Relaxed structures from a DFT study of these cases:
- interstitial Cl in RuSi (Pm-3m)
- a neutral Ru vacancy in RuSi (Pm-3m)
- Cl trapped at a vacancy of Ru in RuSi (Pm-3m)
- a neutral Si vacancy in RuSi (Pm-3m)
- Cl trapped at a vacancy of Si in RuSi (Pm-3m)
- Cl migration by the interstitial mechanism in RuSi (Pm-3m)

They can include metastable forms, forms that only their symmetry keeps from distorting, and reference structures, such as a clean host or a free molecule. Many lattices were held, and may come from another functional. Learned potentials proposed many of the starting structures, and made any amorphous part.

A supercell (1 Cl, 54 Ru and 54 Si atoms), relaxed in r2SCAN:
109
Lattice="8.7551 0 8.7551 0 8.7551 8.7551 0 -8.7551 8.7551" pbc="T T T"
Ru 0.004 -2.911 2.917
Si 1.459 -1.458 4.388
Si 1.461 1.538 4.391
Ru 0 -2.916 5.821
Ru 2.918 0.003 5.844
Ru 2.931 2.918 5.913
Si 1.464 -4.415 7.257
Si 1.459 -1.449 7.279
Si 4.387 -1.421 7.287
Si 1.46 1.474 7.304
Si 4.366 1.466 7.308
Si 1.46 4.362 7.304
Ru 2.968 -2.914 8.706
Ru 5.761 2.918 8.743
Ru 0.003 -0.004 8.756
Ru 2.917 -0.001 8.755
Ru 5.828 0.004 8.756
Ru 0.023 2.918 8.784
Ru 2.9 2.918 8.773
Ru 0.003 5.84 8.756
Ru 2.917 5.837 8.755
Si 1.46 -7.949 10.213
Si 4.415 -4.419 10.209
Si 1.46 -3.725 10.213
Si 4.394 -1.452 10.215
Si 7.285 -1.457 10.215
Si 1.459 -1.302 10.215
Si 1.461 1.483 10.213
Si 4.367 1.475 10.214
Si 7.281 1.535 10.212
Si 1.461 4.354 10.213
Si 4.367 4.361 10.214
Si 1.459 7.138 10.215
Cl 1.407 -5.837 10.278
Ru 0.034 2.918 11.641
Ru 2.887 2.918 11.649
Ru 2.975 -2.919 11.723
Ru 5.855 -2.917 11.673
Ru 0.004 -0.007 11.671
Ru 2.916 -0.004 11.673
Ru 5.822 0.002 11.674
Ru 8.698 0.004 11.73
Ru 5.722 2.918 11.684
Ru 2.916 5.841 11.673
Ru 5.822 5.835 11.674
Ru 3.2 -5.837 11.861
Ru 8.48 2.918 11.939
Si 1.461 -4.457 13.146
Si 7.317 -4.384 13.111
Si 1.459 -1.461 13.143
Si 7.285 -1.486 13.143
Si 4.389 -1.429 13.14
Si 1.459 1.471 13.114
Si 4.358 1.466 13.118
Si 1.459 4.366 13.114
Si 4.358 4.371 13.118
Si 4.389 7.266 13.14
Si 4.441 -7.316 13.186
Si 4.441 -4.358 13.186
Si 7.221 1.427 13.205
Si 7.221 4.409 13.205
Ru 2.922 2.918 14.511
Ru 5.84 -5.837 14.589
Ru 2.918 -2.922 14.599
Ru 5.839 -2.915 14.591
Ru 0 -0.002 14.576
Ru 2.917 -0.001 14.581
Ru 5.83 -0.006 14.598
Ru 8.753 0.001 14.604
Ru 5.828 2.918 14.599
Ru 2.917 5.837 14.581
Ru 5.83 5.842 14.598
Ru 8.753 5.835 14.604
Ru 5.839 8.752 14.591
Ru 8.744 2.918 14.7
Si 7.243 -7.314 15.992
Si 7.243 -4.36 15.992
Si 1.459 -1.469 16.034
Si 4.387 -1.498 16.042
Si 7.288 -1.429 16.04
Si 4.423 1.447 16.008
Si 1.464 1.496 16.012
Si 4.423 4.39 16.008
Si 7.288 7.265 16.04
Si 4.366 -4.385 16.063
Si 7.31 1.466 16.07
Si 7.31 4.371 16.07
Ru 8.571 -5.837 17.236
Ru 3.119 2.918 17.305
Ru 5.828 -2.923 17.511
Ru 8.707 -2.918 17.454
Ru 2.968 -0.005 17.461
Ru 5.849 0 17.512
Ru 5.918 2.918 17.506
Ru 5.849 5.837 17.512
Si 7.281 -4.454 18.967
Si 4.394 -1.467 18.97
Si 7.285 -1.461 18.97
Si 4.415 1.5 18.964
Si 7.315 1.471 18.97
Si 7.315 4.365 18.97
Ru 5.855 -0.002 20.428
Ru 5.953 2.918 20.432
Ru 8.698 -2.922 20.485
Ru 2.975 0 20.478
Si 7.285 -1.433 21.898
Si 7.317 1.466 21.866
Ru 8.751 2.918 23.237
Ru 8.707 0 26.209

A supercell (1 Cl, 53 Ru and 54 Si atoms), relaxed in r2SCAN:
108
Lattice="8.7551 0 8.7551 0 8.7551 8.7551 0 -8.7551 8.7551" pbc="T T T"
Ru 0.001 -2.92 2.933
Ru 0.001 0.002 2.927
Ru 2.933 -0.003 2.94
Ru 0 2.917 2.919
Si 1.459 -1.458 4.385
Si 1.46 1.459 4.373
Ru 0.001 -5.831 5.838
Ru 0.001 -2.912 5.846
Ru 0 0.001 5.837
Ru 2.921 -0.001 5.845
Ru 0.001 2.912 5.835
Ru 2.917 2.91 5.833
Ru 0.001 5.825 5.829
Si 1.458 -4.363 7.298
Si 1.456 -1.458 7.297
Si 4.349 -1.448 7.306
Si 1.453 1.455 7.295
Si 4.362 1.459 7.303
Si 1.452 4.365 7.298
Ru 0.001 -0.019 8.74
Ru 0 -5.816 8.759
Ru 2.937 -5.814 8.753
Ru 0.001 -2.914 8.762
Ru 2.921 -2.912 8.755
Ru 2.882 0.004 8.764
Ru 5.769 0.028 8.79
Ru 0.001 2.869 8.759
Ru 2.913 2.922 8.752
Ru 0.001 5.731 8.805
Si 1.393 -7.359 10.152
Si 1.459 -4.379 10.217
Si 4.375 -4.378 10.221
Si 1.453 -1.459 10.213
Si 4.364 -1.453 10.217
Si 7.363 1.396 10.152
Si 1.458 1.454 10.211
Si 4.368 1.464 10.221
Si 1.456 4.37 10.219
Si 4.381 4.377 10.221
Si 7.245 -1.452 10.286
Si 1.512 7.303 10.286
Ru 0.001 -0.001 11.643
Ru 2.914 -5.849 11.661
Ru 0 -2.921 11.674
Ru 2.917 -2.923 11.666
Ru 5.832 -2.928 11.673
Ru 2.913 -0.005 11.682
Ru 5.823 -0.003 11.695
Ru 0 2.915 11.673
Ru 2.915 2.913 11.669
Ru 5.842 2.906 11.661
Ru 2.924 5.827 11.673
Si 4.372 -7.29 13.132
Si 1.457 -4.393 13.121
Si 4.375 -4.399 13.106
Si 7.304 -4.372 13.136
Si 1.456 -1.459 13.126
Si 4.383 -1.451 13.132
Si 7.297 -1.458 13.14
Si 1.456 1.464 13.133
Si 4.384 1.465 13.132
Si 7.296 1.459 13.128
Si 1.452 4.383 13.136
Si 4.381 4.356 13.106
Si 7.299 4.362 13.121
Si 4.373 7.304 13.132
Ru 0.001 0.031 14.499
Ru 5.829 -5.832 14.578
Ru 2.949 -2.954 14.558
Ru 5.84 -2.92 14.589
Ru 2.914 -0.007 14.598
Ru 5.835 -0.001 14.6
Ru 2.928 2.924 14.578
Ru 5.839 2.91 14.588
Ru 2.916 5.836 14.589
Ru 5.808 5.801 14.558
Ru 5.842 8.748 14.598
Si 1.641 -1.571 15.963
Si 7.303 1.455 16.05
Si 7.115 7.184 15.963
Si 7.214 -7.192 16.056
Si 4.381 -4.379 16.06
Si 7.298 -4.363 16.053
Si 7.3 -1.458 16.052
Si 4.407 -1.448 16.061
Si 4.394 1.459 16.058
Si 1.542 1.563 16.056
Si 4.375 4.376 16.061
Si 7.305 4.365 16.053
Cl 0 -0.431 16.933
Ru 5.819 -5.814 17.508
Ru 2.918 -2.917 17.506
Ru 5.835 -2.912 17.51
Ru 2.988 0.028 17.544
Ru 5.874 0.004 17.52
Ru 5.843 2.922 17.508
Ru 5.838 5.839 17.506
Si 7.297 -4.379 18.972
Si 4.392 -1.453 18.972
Si 7.303 -1.459 18.968
Si 4.388 1.464 18.976
Si 7.298 1.454 18.966
Si 7.3 4.37 18.974
Ru 5.838 -2.923 20.421
Ru 5.844 -0.005 20.438
Ru 5.841 2.913 20.424
Si 7.3 -1.459 21.882
Si 7.3 1.464 21.888

A supercell (1 Cl, 54 Ru and 53 Si atoms), relaxed in r2SCAN:
108
Lattice="8.7551 0 8.7551 0 8.7551 8.7551 0 -8.7551 8.7551" pbc="T T T"
Si 1.461 -1.491 4.379
Cl 1.457 1.452 4.378
Ru 0.003 -2.942 5.838
Ru 2.977 -0.057 5.902
Si 1.46 -4.384 7.289
Si 1.46 -1.466 7.305
Si 4.376 -1.456 7.293
Si 1.461 1.46 7.331
Si 4.385 1.459 7.305
Si 1.46 4.383 7.305
Ru 0.001 -5.838 8.73
Ru 0 -2.919 8.755
Ru 2.92 -2.918 8.756
Ru 5.838 -2.917 8.754
Ru 0.002 0 8.783
Ru 2.918 0.001 8.783
Ru 5.838 0 8.756
Ru 0.001 2.917 8.783
Ru 2.918 2.917 8.783
Ru 0 5.836 8.755
Si 1.461 -7.295 10.181
Si 1.46 -4.372 10.208
Si 4.375 -4.381 10.219
Si 1.46 -1.454 10.223
Si 4.378 -1.459 10.217
Si 7.3 -1.456 10.219
Si 1.46 1.459 10.224
Si 4.373 1.459 10.223
Si 7.29 1.459 10.207
Si 1.46 4.371 10.223
Si 4.378 4.378 10.217
Si 1.46 7.289 10.207
Ru 2.976 -5.779 11.61
Ru 8.699 -0.058 11.61
Ru 0.002 -2.896 11.674
Ru 2.917 -2.896 11.674
Ru 5.836 -2.919 11.671
Ru 0.007 0.005 11.681
Ru 2.914 0.005 11.681
Ru 5.815 0.001 11.675
Ru 0.007 2.912 11.681
Ru 2.914 2.913 11.682
Ru 5.815 2.916 11.674
Ru 0.002 5.813 11.674
Ru 2.917 5.813 11.674
Ru 5.837 5.836 11.671
Si 4.406 -7.295 13.133
Si 1.461 -4.351 13.133
Si 4.38 -4.377 13.133
Si 7.303 -4.384 13.133
Si 1.46 -1.454 13.134
Si 4.373 -1.454 13.133
Si 7.295 -1.461 13.133
Si 1.461 1.459 13.134
Si 4.373 1.459 13.134
Si 7.266 1.461 13.133
Si 1.46 4.371 13.134
Si 4.373 4.371 13.133
Si 7.296 4.378 13.133
Si 4.38 7.294 13.133
Ru 5.862 -5.839 14.593
Ru 0.003 -2.896 14.592
Ru 2.918 -2.896 14.592
Ru 5.838 -2.919 14.592
Ru 0.007 0.005 14.586
Ru 2.914 0.005 14.586
Ru 5.815 0.001 14.593
Ru 0.007 2.913 14.586
Ru 2.914 2.912 14.586
Ru 5.815 2.916 14.593
Ru 2.918 5.813 14.593
Ru 5.838 5.836 14.592
Ru 2.977 -5.78 14.657
Ru 8.7 -0.058 14.657
Ru 8.699 2.975 14.658
Si 7.303 -7.296 16.044
Si 4.375 -4.381 16.048
Si 7.297 -4.378 16.049
Si 1.46 -1.453 16.044
Si 4.379 -1.459 16.049
Si 7.3 -1.457 16.048
Si 1.46 1.459 16.044
Si 4.372 1.459 16.044
Si 4.379 4.378 16.049
Si 7.3 4.374 16.047
Si 7.297 7.296 16.049
Si 7.29 1.459 16.06
Ru 5.836 -5.834 17.51
Ru 2.92 -2.918 17.51
Ru 5.838 -2.917 17.509
Ru 0.002 0.001 17.485
Ru 2.918 0.001 17.485
Ru 5.838 -0.001 17.512
Ru 2.918 2.918 17.485
Ru 5.836 2.921 17.511
Si 7.3 -4.381 18.974
Si 4.375 -1.456 18.974
Si 7.297 -1.46 18.972
Si 4.385 1.459 18.963
Si 7.303 1.459 18.978
Si 7.297 4.378 18.972
Ru 8.698 -5.781 20.365
Ru 2.977 -0.057 20.365
Ru 5.861 0.001 20.43
Ru 5.861 2.916 20.429
Si 7.303 -1.454 21.888
Si 7.303 1.459 21.889
Ru 5.861 0.001 23.348
